Relaxed structures from a DFT study of an O vacancy near the interface of amorphous HfO2 on amorphous InGa3Zn2O8

They can include metastable forms and reference structures, such as a clean host or a free molecule. Learned potentials proposed many of the starting structures, and made any amorphous part.

A reaction's end (Ga30HHf40In10O159Zn20, charge +1), relaxed in r2SCAN:
260
Lattice="11 0 0 0 11 0 0 0 25.96" pbc="T T T"
O 6.309 8.417 0.05
Ga 0.886 4.863 0.194
O 0.671 1.379 0.409
Ga 1.82 9.325 0.565
O 4.497 5.75 0.728
O 4.298 10.963 0.658
O 0.504 8.057 0.84
O 3.463 8.437 0.905
Zn 4.753 1.856 1.013
O 10.28 5.832 0.98
In 9.847 2.514 1.207
O 7.737 10.176 1.186
O 7.246 5.71 1.499
O 1.832 5.494 1.695
Zn 7.026 7.726 1.715
In 9.762 9.821 1.804
Zn 7.255 0.845 1.886
O 1.041 10.362 1.926
Zn 5.718 4.584 1.996
O 6.317 2.559 2.063
Ga 4.521 9.731 2.086
Ga 1.44 1.274 2.159
O 3.185 2.008 2.22
Ga 0.52 6.761 2.286
O 8.92 7.821 2.269
O 0.631 3.041 2.445
O 9.338 0.891 2.462
Ga 8.883 5.591 2.486
In 3.473 6.751 2.453
O 8.936 3.721 2.643
Zn 2.653 3.826 2.741
O 5.267 8.03 2.841
O 5.761 0.004 3.043
O 1.72 7.845 3.151
O 4.286 4.882 3.358
O 3.344 10.122 3.461
O 10.551 5.838 3.586
Zn 7.549 2.873 3.652
Ga 1.496 9.645 3.723
Zn 4.041 0.944 3.761
Ga 0.175 4.112 3.937
O 10.279 9.624 3.94
O 1.174 0.727 4.066
O 8.063 6.064 4.188
In 10.084 0.788 4.511
In 9.037 7.927 4.453
Ga 6.736 10.612 4.54
O 1.919 4.343 4.568
Ga 5.444 7.846 4.713
O 7.09 8.854 4.747
O 8.017 0.955 4.944
O 3.501 6.916 4.851
O 10.271 2.961 5.053
O 6.576 3.545 5.097
Ga 3.52 5.066 5.166
O 3.655 1.966 5.275
Ga 7.205 5.18 5.528
O 1.611 9.308 5.582
O 5.872 6.402 5.737
O 5.856 0.256 6.011
In 1.889 1.209 6.04
Ga 2.768 8.028 6.12
Zn 5.045 2.872 6.196
O 4.579 8.687 6.349
O 9.736 7.874 6.414
O 10.809 0.305 6.54
Zn 0.008 9.292 6.68
Ga 7.47 1.115 6.789
Ga 10.447 3.386 6.829
O 4.077 4.517 6.846
Ga 4.741 10.365 7.145
O 7.962 5.176 7.233
O 1.046 2.616 7.339
O 10.549 5.138 7.297
Zn 5.67 7.234 7.423
O 3.028 10.997 7.404
O 6.319 2.33 7.581
O 9.087 2.295 7.572
Ga 9.127 6.611 7.609
O 2.043 7.436 7.701
O 8.324 10.743 7.782
Ga 9.946 0.604 8.218
O 7.42 7.639 8.23
Zn 0.939 5.885 8.276
O 5.791 10.401 8.633
In 7.7 3.614 8.674
O 0.381 9.838 8.652
Ga 4.217 4.67 8.782
O 4.555 6.656 8.888
Ga 7.457 9.414 8.861
Ga 2.195 10.336 8.918
Zn 1.782 2.663 9.034
O 3.78 2.872 9.149
Zn 5.478 1.542 9.189
O 10.21 6.914 9.195
Ga 2.86 7.395 9.444
O 6.025 4.63 9.582
O 2.375 5.474 9.596
O 3.474 9.18 9.569
O 1.959 0.778 9.986
O 9.925 1.014 10.046
Ga 10.72 8.704 10.016
O 7.191 2.056 10.088
O 8.951 9.342 10.132
In 6.34 6.645 10.195
O 8.876 4.171 10.435
O 6.436 8.831 10.49
O 1.345 7.861 10.59
Ga 9.57 5.882 10.668
Ga 4.878 9.894 10.675
O 4.852 0.716 10.79
O 1.147 3.152 10.773
Ga 8.318 0.934 11.012
Zn 0.501 0.47 11.166
In 3.33 2.011 11.211
O 8.166 6.868 11.19
Ga 1.856 4.826 11.411
Zn 7.232 3.48 11.551
O 3.554 4.045 11.68
O 10.988 5.34 11.682
Ga 7.963 8.811 11.692
O 5.09 6.702 11.868
O 0.091 9.627 11.854
In 10.281 3.153 12.014
O 7.703 10.689 12.216
O 4.518 9.384 12.39
O 8.363 2.111 12.501
Ga 4.747 5.079 12.52
Ga 1.149 8.071 12.488
O 0 1.311 12.849
O 2.115 6.353 12.811
O 2.836 0.972 12.943
O 6.241 4.13 12.979
Zn 5.696 8.076 13.193
O 1.3 3.757 13.342
O 10.597 7.44 13.398
O 7.597 8.258 13.385
Zn 10.366 10.415 13.47
Zn 3.47 10.244 13.637
O 9.714 4.216 13.797
Hf 0.248 5.551 13.859
Hf 7.423 0.823 14.082
Hf 1.59 1.985 14.104
O 2.118 8.645 14.058
O 4.289 5.26 14.361
Zn 8.933 7.489 14.531
O 5.742 2.034 14.704
Hf 3.182 6.945 14.698
O 8.913 10.687 14.745
Hf 5.71 4.024 15.041
O 4.919 7.965 14.971
O 0.492 10.755 15.068
O 8.492 2.154 15.335
O 6.121 10.632 15.279
O 1.657 5.701 15.355
O 3.07 2.497 15.502
O 3.293 10.614 15.534
O 7.297 5.085 15.587
O 10.063 5.984 15.603
O 0.463 2.142 15.793
Hf 9.107 4.127 15.78
Hf 9.944 0.853 16.113
Hf 4.61 1.008 16.112
O 7.949 7.912 16.15
Hf 1.576 9.469 16.146
Hf 6.164 8.876 16.421
O 2.707 7.683 16.601
O 10.994 8.13 16.71
O 5.401 3.935 17.032
O 10.949 4.122 17.02
Hf 0.681 6.225 17.064
Hf 1.838 2.998 17.159
O 5.471 7.191 17.548
O 10.09 10.404 17.531
O 5.944 1.211 17.631
O 8.432 4.281 17.701
Hf 9.13 8.509 17.734
Hf 6.836 5.633 17.792
O 9.513 1.846 17.903
O 3.483 1.867 17.897
O 4.936 9.718 17.942
O 7.479 9.703 17.915
O 2.135 10.111 17.902
O 2.175 4.835 18.011
Hf 3.686 8.084 18.43
O 1.026 1.826 18.612
O 8.234 6.853 18.663
Hf 5.27 2.849 18.806
Hf 10.051 3.661 18.868
O 10.753 5.766 18.888
O 1.654 7.516 18.977
Hf 6.389 10.93 19.218
Hf 10.048 0.44 19.272
Hf 2.65 0.505 19.318
O 6.048 4.782 19.41
O 10.131 8.434 19.541
O 3.833 6.464 19.678
O 6.904 2.107 19.82
Hf 1.78 5.629 19.915
O 4.606 0.933 20.012
O 3.244 9.418 20.104
O 8.347 10.801 20.133
O 8.831 4.535 20.224
O 0.754 10.797 20.184
O 0.703 3.922 20.338
O 4.148 3.445 20.419
Hf 9.464 6.511 20.41
O 9.789 2.109 20.528
Hf 0.972 8.774 20.497
O 6.135 9.736 20.949
O 2.332 1.595 21.163
Hf 4.744 5.319 21.157
Hf 7.668 3.249 21.275
O 0.421 6.802 21.257
O 8.032 7.655 21.306
Hf 0.535 2.32 21.527
O 2.661 5.586 21.747
Hf 8.1 9.588 21.787
Hf 4.37 9.04 21.871
O 10.274 9.444 21.913
Hf 4.174 1.998 21.973
O 6.646 4.876 21.96
O 5.289 7.167 22.025
O 2.276 8.462 22.174
O 9.175 5.7 22.408
O 6.215 2.139 22.491
O 4.243 10.963 22.547
O 4.247 3.951 22.899
Hf 7.231 6.622 22.952
O 8.592 2.93 23.106
O 0.439 3.503 23.128
Hf 1.641 6.771 23.064
O 0.362 0.955 23.269
O 7.22 8.643 23.505
O 8.679 10.723 23.471
Hf 10.677 10.108 23.71
Hf 9.686 4.484 23.875
O 3.126 1.694 24.017
O 0.31 8.176 23.972
O 4.324 8.933 24.033
Hf 6.939 2.269 24.35
O 3.119 6.387 24.398
O 0.347 5.807 24.538
O 5.822 5.937 24.469
Hf 3.878 10.847 24.572
O 6.129 0.393 24.739
Hf 1.256 2.201 24.665
O 8.548 6.4 24.704
Hf 4.121 4.522 24.764
H 9.189 1.27 24.887
O 1.912 10.26 24.952
Hf 7.483 9.931 25.112
Hf 4.697 7.429 25.347
O 5.326 2.993 25.427
Hf 10.173 7.35 25.415
O 10.639 3.535 25.545
O 2.319 3.84 25.452
O 9.582 9.389 25.478
O 8.531 1.464 25.573
Zn 7.45 4.885 25.645

A reaction's end (Ga30HHf40In10O159Zn20, charge +1), relaxed in HSE06:
260
Lattice="11 0 0 0 11 0 0 0 25.96" pbc="T T T"
O 6.34 8.318 0.006
Ga 0.856 4.842 0.205
O 0.645 1.355 0.395
Ga 1.813 9.313 0.571
O 4.307 10.979 0.643
O 4.503 5.728 0.717
O 0.584 7.969 0.764
O 3.478 8.448 0.893
Zn 4.748 1.878 1.017
O 10.265 5.827 0.965
In 9.777 2.436 1.154
O 7.685 10.013 1.269
O 7.205 5.8 1.64
Zn 7.277 0.884 1.693
O 1.829 5.477 1.687
Zn 7.069 7.902 1.792
In 9.739 9.824 1.858
O 0.991 10.332 1.921
O 6.202 2.615 2.147
Zn 5.706 4.575 2.1
Ga 4.507 9.768 2.088
Ga 1.399 1.269 2.153
O 3.142 2.011 2.193
Ga 0.509 6.744 2.268
O 9.007 7.806 2.319
O 0.583 3.014 2.414
In 3.462 6.761 2.446
O 9.336 0.852 2.491
Ga 8.891 5.578 2.533
O 8.885 3.703 2.576
Zn 2.631 3.828 2.724
O 5.229 8.065 2.853
O 5.757 0.045 2.988
O 1.708 7.848 3.118
O 4.23 4.921 3.37
O 3.312 10.159 3.432
Zn 7.539 2.842 3.65
O 10.577 5.785 3.559
Zn 4.034 0.984 3.727
Ga 1.484 9.645 3.724
Ga 0.17 4.067 3.914
O 10.277 9.633 3.984
O 1.16 0.729 4.067
O 8.139 6.064 4.254
In 10.078 0.787 4.525
In 9.036 7.949 4.489
Ga 6.737 10.652 4.471
O 1.903 4.288 4.568
Ga 5.438 7.879 4.713
O 7.089 8.887 4.671
O 8.01 0.977 4.938
O 3.469 6.916 4.869
O 10.258 2.954 5.05
O 6.572 3.583 5.084
Ga 3.466 5.075 5.166
O 3.666 1.945 5.287
Ga 7.208 5.199 5.546
O 1.602 9.297 5.574
O 5.892 6.444 5.721
O 5.863 0.239 5.975
In 1.89 1.227 6.031
Ga 2.761 8.035 6.127
Zn 5.049 2.902 6.178
O 4.571 8.7 6.328
O 9.728 7.888 6.439
O 10.802 0.317 6.553
Zn 0.011 9.307 6.691
Ga 7.441 1.1 6.773
Ga 10.446 3.394 6.821
O 4.068 4.537 6.833
Ga 4.737 10.38 7.116
O 1.042 2.618 7.331
O 10.544 5.141 7.296
O 7.954 5.185 7.254
Zn 5.66 7.24 7.42
O 3.019 10.994 7.389
O 6.318 2.326 7.571
O 9.084 2.32 7.577
Ga 9.122 6.613 7.618
O 2.046 7.44 7.706
O 8.31 10.758 7.778
Ga 9.916 0.64 8.204
O 7.407 7.65 8.226
Zn 0.925 5.906 8.277
O 5.784 10.403 8.602
In 7.688 3.615 8.677
O 0.402 9.824 8.661
Ga 4.213 4.681 8.77
Ga 7.447 9.418 8.85
O 4.545 6.667 8.889
Ga 2.199 10.347 8.914
Zn 1.783 2.664 9.031
Zn 5.479 1.546 9.186
O 3.775 2.889 9.154
O 10.2 6.907 9.205
Ga 2.852 7.402 9.445
O 6.018 4.652 9.552
O 2.371 5.478 9.595
O 3.461 9.186 9.583
O 1.96 0.787 9.984
O 9.909 1.002 10.034
Ga 10.722 8.704 10.013
O 7.181 2.071 10.097
O 8.947 9.334 10.12
In 6.328 6.652 10.191
O 8.867 4.173 10.441
O 6.427 8.842 10.477
O 1.338 7.85 10.596
Ga 9.558 5.879 10.675
Ga 4.867 9.893 10.678
O 4.832 0.712 10.771
O 1.126 3.162 10.768
Ga 8.314 0.953 11.012
Zn 0.487 0.468 11.146
In 3.329 2.012 11.206
O 8.152 6.871 11.167
Ga 1.847 4.828 11.396
Zn 7.262 3.492 11.574
O 3.533 4.035 11.692
O 10.98 5.343 11.688
Ga 7.954 8.823 11.671
O 0.093 9.621 11.849
O 5.101 6.682 11.871
In 10.3 3.156 12.036
O 7.702 10.704 12.208
O 4.525 9.384 12.391
O 8.389 2.113 12.503
Ga 4.734 5.067 12.522
Ga 1.144 8.062 12.488
O 0.025 1.31 12.845
O 2.11 6.346 12.814
O 2.855 0.989 12.945
O 6.219 4.109 12.982
Zn 5.701 8.071 13.188
O 1.289 3.752 13.351
O 10.602 7.436 13.406
O 7.603 8.266 13.358
Zn 10.395 10.428 13.471
Zn 3.466 10.245 13.631
O 9.715 4.22 13.801
Hf 0.255 5.549 13.861
Hf 7.436 0.813 14.089
Hf 1.605 1.986 14.108
O 2.121 8.639 14.055
O 4.293 5.258 14.363
Zn 8.933 7.507 14.516
O 5.758 2.028 14.721
Hf 3.186 6.943 14.697
O 8.929 10.69 14.741
Hf 5.709 4.017 15.045
O 4.928 7.954 14.971
O 0.5 10.743 15.085
O 8.515 2.144 15.34
O 6.134 10.627 15.288
O 1.662 5.707 15.355
O 3.079 2.491 15.512
O 3.3 10.612 15.533
O 7.298 5.066 15.594
O 10.076 5.967 15.609
O 0.481 2.127 15.799
Hf 9.113 4.12 15.782
Hf 9.957 0.843 16.12
Hf 4.621 0.997 16.116
O 7.965 7.923 16.143
Hf 1.591 9.457 16.152
Hf 6.171 8.863 16.428
O 2.722 7.682 16.599
O 0.006 8.116 16.724
O 5.416 3.925 17.04
O 10.95 4.103 17.029
Hf 0.676 6.202 17.061
Hf 1.843 2.982 17.169
O 5.485 7.175 17.548
O 10.082 10.391 17.538
O 5.946 1.189 17.641
O 8.44 4.269 17.701
Hf 9.137 8.496 17.737
Hf 6.837 5.608 17.8
O 9.529 1.828 17.916
O 3.493 1.859 17.901
O 7.478 9.677 17.927
O 2.149 10.097 17.905
O 2.169 4.827 18.009
O 4.946 9.691 17.95
Hf 3.693 8.066 18.432
O 1.044 1.805 18.618
O 8.246 6.836 18.657
Hf 5.282 2.829 18.811
Hf 10.047 3.643 18.878
O 10.76 5.75 18.896
O 1.665 7.506 18.985
Hf 6.39 10.908 19.226
Hf 10.053 0.419 19.282
Hf 2.659 0.493 19.321
O 6.049 4.765 19.417
O 10.14 8.423 19.55
O 3.835 6.444 19.683
O 6.91 2.094 19.823
Hf 1.78 5.62 19.912
O 4.618 0.914 20.009
O 3.253 9.396 20.104
O 8.345 10.789 20.138
O 8.829 4.505 20.234
O 0.767 10.781 20.183
O 0.708 3.908 20.332
O 4.177 3.423 20.431
Hf 9.47 6.494 20.398
O 9.813 2.083 20.535
Hf 0.979 8.761 20.497
O 6.141 9.73 20.975
O 2.358 1.589 21.154
Hf 4.739 5.298 21.162
Hf 7.645 3.224 21.3
O 0.428 6.797 21.258
O 8.049 7.661 21.296
Hf 0.563 2.302 21.514
O 2.657 5.574 21.744
Hf 8.11 9.596 21.808
Hf 4.371 9.028 21.87
O 10.255 9.486 21.931
Hf 4.209 1.976 21.98
O 6.642 4.86 21.965
O 5.314 7.15 22.027
O 2.284 8.442 22.167
O 9.185 5.691 22.39
O 6.23 2.084 22.49
O 4.199 10.939 22.541
O 4.243 3.931 22.897
Hf 7.25 6.62 22.899
O 8.567 2.94 23.145
O 0.428 3.495 23.116
Hf 1.645 6.766 23.058
O 0.4 0.945 23.247
O 7.297 8.605 23.526
O 8.652 10.738 23.513
Hf 10.648 10.142 23.736
Hf 9.719 4.462 23.853
O 0.278 8.18 23.94
O 4.319 8.904 24.025
O 3.136 1.69 24.053
Hf 7.006 2.116 24.413
O 3.148 6.345 24.372
O 0.356 5.795 24.529
O 5.843 5.902 24.473
Hf 3.87 10.825 24.566
O 6.097 0.282 24.677
Hf 1.242 2.185 24.669
O 8.579 6.299 24.68
Hf 4.114 4.472 24.763
O 1.908 10.246 24.964
Hf 7.494 9.885 25.144
H 7.969 3.901 25.225
O 5.427 3 25.4
Hf 10.188 7.348 25.401
Hf 4.669 7.415 25.355
O 10.604 3.522 25.538
O 2.298 3.826 25.451
O 9.586 9.368 25.516
Zn 7.242 5.301 25.761
O 8.205 1.469 25.918

A reaction's end (Ga30HHf40In10O159Zn20, charge +1), relaxed in HSE06:
260
Lattice="11 0 0 0 11 0 0 0 25.96" pbc="T T T"
O 8.192 1.948 0.084
H 7.986 2.936 0.122
O 6.28 8.404 0.096
Ga 0.889 4.877 0.168
O 0.721 1.404 0.461
Ga 1.807 9.338 0.595
O 4.32 10.975 0.64
O 4.495 5.747 0.72
O 0.42 8.141 0.877
O 3.451 8.447 0.897
Zn 4.763 1.873 1.013
O 10.28 5.866 0.971
O 7.832 10.257 1.093
In 9.983 2.503 1.307
O 7.247 5.72 1.539
Zn 7.312 0.961 1.745
O 1.826 5.521 1.661
Zn 7.007 7.702 1.759
In 9.763 9.81 1.85
Zn 5.712 4.586 2.034
O 1.075 10.379 1.967
Ga 4.542 9.756 2.076
Ga 1.498 1.263 2.212
O 3.213 2.023 2.242
O 6.218 2.625 2.164
Ga 0.521 6.777 2.27
O 8.889 7.854 2.312
In 3.476 6.764 2.44
O 9.413 0.875 2.507
O 0.695 3.047 2.518
Ga 8.894 5.589 2.509
O 8.954 3.724 2.653
Zn 2.663 3.844 2.769
O 5.248 8.046 2.85
O 5.818 0.021 2.978
O 1.745 7.856 3.117
O 4.262 4.936 3.371
O 3.383 10.151 3.462
O 10.575 5.843 3.568
Zn 7.558 2.879 3.666
Ga 1.545 9.648 3.737
Zn 4.11 0.976 3.758
Ga 0.197 4.139 3.981
O 10.278 9.62 3.97
O 1.202 0.723 4.109
O 8.111 6.069 4.222
In 10.11 0.781 4.537
In 9.017 7.953 4.479
Ga 6.761 10.642 4.49
O 1.932 4.377 4.603
Ga 5.43 7.875 4.722
O 7.078 8.88 4.727
O 8.036 0.968 4.946
O 3.504 6.951 4.874
O 10.301 2.969 5.073
O 6.597 3.578 5.113
Ga 3.523 5.112 5.182
O 3.684 1.968 5.289
Ga 7.219 5.207 5.548
O 1.614 9.291 5.582
O 5.888 6.433 5.731
O 5.867 0.258 5.972
In 1.916 1.245 6.05
Ga 2.779 8.045 6.149
Zn 5.063 2.909 6.196
O 9.73 7.886 6.428
O 4.584 8.705 6.358
O 10.812 0.317 6.561
Zn 0.011 9.306 6.683
Ga 7.459 1.111 6.774
Ga 10.459 3.394 6.846
O 4.091 4.547 6.85
Ga 4.753 10.39 7.122
O 10.556 5.144 7.307
O 7.968 5.191 7.254
O 3.034 0 7.397
O 1.056 2.619 7.35
Zn 5.673 7.244 7.427
O 6.331 2.328 7.58
O 9.094 2.319 7.587
Ga 9.133 6.621 7.62
O 2.058 7.439 7.717
O 8.318 10.76 7.779
Ga 9.926 0.633 8.211
O 7.418 7.653 8.231
Zn 0.939 5.906 8.287
O 5.798 10.416 8.609
In 7.697 3.621 8.68
O 0.409 9.827 8.661
Ga 4.225 4.684 8.784
O 4.556 6.669 8.899
Ga 7.456 9.422 8.852
Ga 2.206 10.348 8.916
Zn 1.797 2.666 9.047
Zn 5.494 1.542 9.193
O 3.789 2.889 9.162
O 10.207 6.915 9.208
Ga 2.863 7.403 9.456
O 6.029 4.652 9.566
O 2.382 5.478 9.606
O 3.47 9.19 9.584
O 1.973 0.786 9.992
O 9.918 1.002 10.039
Ga 10.728 8.71 10.015
O 7.192 2.075 10.099
O 8.952 9.339 10.122
In 6.335 6.654 10.197
O 8.873 4.177 10.442
O 6.431 8.843 10.478
O 1.346 7.855 10.598
Ga 9.563 5.884 10.674
Ga 4.873 9.894 10.683
O 4.853 0.713 10.785
O 1.123 3.163 10.773
Ga 8.32 0.952 11.013
Zn 0.498 0.472 11.152
In 3.347 2.008 11.21
O 8.158 6.875 11.171
Ga 1.849 4.824 11.407
Zn 7.261 3.494 11.575
O 3.536 4.03 11.699
O 10.983 5.348 11.688
Ga 7.957 8.825 11.672
O 0.094 9.623 11.847
O 5.101 6.682 11.871
In 10.295 3.157 12.031
O 7.704 10.704 12.206
O 4.522 9.382 12.391
O 8.387 2.113 12.503
Ga 4.737 5.067 12.522
Ga 1.143 8.062 12.487
O 0.021 1.312 12.847
O 2.109 6.347 12.816
O 2.849 0.984 12.94
O 6.219 4.108 12.987
Zn 5.698 8.07 13.189
O 1.286 3.759 13.347
O 10.598 7.439 13.403
O 7.599 8.267 13.357
Zn 10.382 10.427 13.465
Zn 3.457 10.239 13.628
O 9.708 4.221 13.794
Hf 0.245 5.552 13.858
Hf 7.426 0.814 14.083
Hf 1.604 1.993 14.098
O 2.116 8.636 14.053
O 4.284 5.255 14.36
Zn 8.928 7.507 14.515
O 5.75 2.024 14.714
Hf 3.177 6.937 14.696
O 8.915 10.688 14.737
Hf 5.691 4.01 15.047
O 4.918 7.95 14.967
O 0.476 10.724 15.083
O 8.507 2.143 15.332
O 6.119 10.623 15.28
O 1.651 5.704 15.354
O 3.081 2.501 15.496
O 3.279 10.614 15.528
O 7.279 5.062 15.597
O 10.061 5.969 15.603
O 0.484 2.112 15.789
Hf 9.097 4.121 15.773
Hf 9.947 0.839 16.112
Hf 4.606 0.992 16.105
O 7.953 7.92 16.138
Hf 1.577 9.45 16.146
Hf 6.157 8.857 16.422
O 2.711 7.677 16.598
O 10.992 8.112 16.721
O 5.395 3.923 17.042
O 10.939 4.098 17.009
Hf 0.664 6.2 17.059
Hf 1.835 2.98 17.154
O 5.478 7.167 17.547
O 10.057 10.388 17.532
O 5.922 1.187 17.632
O 8.434 4.265 17.695
Hf 9.12 8.491 17.732
Hf 6.827 5.596 17.801
O 3.469 1.846 17.883
O 9.515 1.827 17.902
O 4.926 9.686 17.937
O 7.459 9.673 17.921
O 2.12 10.097 17.9
O 2.15 4.818 18.005
Hf 3.682 8.055 18.429
O 1.022 1.815 18.606
O 8.232 6.829 18.654
Hf 5.251 2.821 18.808
Hf 10.053 3.639 18.862
O 10.752 5.741 18.891
O 1.653 7.495 18.979
Hf 6.364 10.903 19.21
Hf 10.024 0.418 19.272
Hf 2.624 0.492 19.307
O 6.051 4.736 19.423
O 10.125 8.409 19.54
O 3.818 6.422 19.66
O 6.888 2.084 19.806
Hf 1.765 5.606 19.911
O 4.579 0.92 20.001
O 3.237 9.393 20.093
O 8.321 10.779 20.127
O 8.828 4.513 20.212
O 0.732 10.77 20.172
O 0.687 3.901 20.346
O 4.119 3.43 20.408
Hf 9.455 6.494 20.402
O 9.782 2.086 20.521
Hf 0.964 8.752 20.481
O 6.112 9.723 20.943
O 2.302 1.575 21.151
Hf 7.637 3.251 21.246
Hf 4.717 5.298 21.155
O 0.41 6.796 21.256
O 8.029 7.641 21.299
Hf 0.511 2.3 21.535
O 2.643 5.582 21.742
Hf 8.067 9.58 21.787
Hf 4.354 9.031 21.869
O 10.219 9.446 21.921
Hf 4.135 1.981 21.96
O 6.616 4.861 21.955
O 5.267 7.15 22.006
O 2.272 8.452 22.154
O 6.173 2.122 22.434
O 9.15 5.664 22.401
O 4.219 10.952 22.548
O 4.222 3.939 22.887
Hf 7.216 6.603 22.919
O 8.548 2.92 23.093
O 0.397 3.474 23.141
Hf 1.633 6.777 23.055
O 0.36 0.937 23.272
O 7.177 8.606 23.474
O 8.607 10.742 23.48
Hf 10.612 10.12 23.706
Hf 9.664 4.459 23.878
O 3.097 1.685 24.007
O 0.336 8.2 23.974
O 4.313 8.93 24.035
Hf 6.911 2.209 24.277
O 3.112 6.377 24.394
O 0.334 5.803 24.513
O 5.811 5.941 24.466
Hf 3.851 10.843 24.573
O 6.168 0.364 24.712
Hf 1.233 2.19 24.676
Hf 4.114 4.507 24.749
O 8.547 6.419 24.679
O 1.917 10.278 24.992
Hf 7.457 9.845 25.092
Hf 4.671 7.424 25.348
O 5.323 2.963 25.373
O 2.309 3.838 25.427
Hf 10.178 7.35 25.391
O 9.533 9.335 25.4
O 10.634 3.54 25.572
Zn 7.387 4.995 25.629
